Relaxed crystal structures

Cs2CrF6 (Fm-3m), relaxed in r2SCAN+U:
{"group": "Fm-3m", "cell": {"a": 8.959}, "sites": [["Cs", "8c", 0.25, 0.25, 0.25], ["Cr", "4a", 0, 0, 0], ["F", "24e", 0.2044, 0, 0]]}

CsCrF6 (R-3), relaxed in r2SCAN+U:
{"group": "R-3", "cell": {"a": 7.692, "c": 7.856}, "sites": [["Cs", "3b", 0, 0, 0.5], ["Cr", "3a", 0, 0, 0], ["F", "18f", 0.1612, 0.2071, 0.1294]]}

KCrF5 (C2/c), relaxed in r2SCAN+U:
{"group": "C2/c", "cell": {"a": 7.419, "b": 7.401, "c": 7.355, "beta": 92.85}, "sites": [["K", "4e", 0, 0.5392, 0.25], ["Cr", "4a", 0, 0, 0], ["F", "4e", 0, 0.9229, 0.25], ["F", "8f", 0.0556, 0.2274, 0.0622], ["F", "8f", 0.2356, 0.9478, -0.0041]]}

ZnCrF7 (Imma), relaxed in r2SCAN+U:
{"group": "Imma", "cell": {"a": 7.13, "b": 10.978, "c": 6.36}, "sites": [["Zn", "4c", 0.25, 0.25, 0.25], ["Cr", "4b", 0, 0, 0.5], ["F", "4e", 0, 0.25, 0.1488], ["F", "8h", 0, 0.4747, 0.7646], ["F", "16j", 0.1794, 0.385, 0.4676]]}
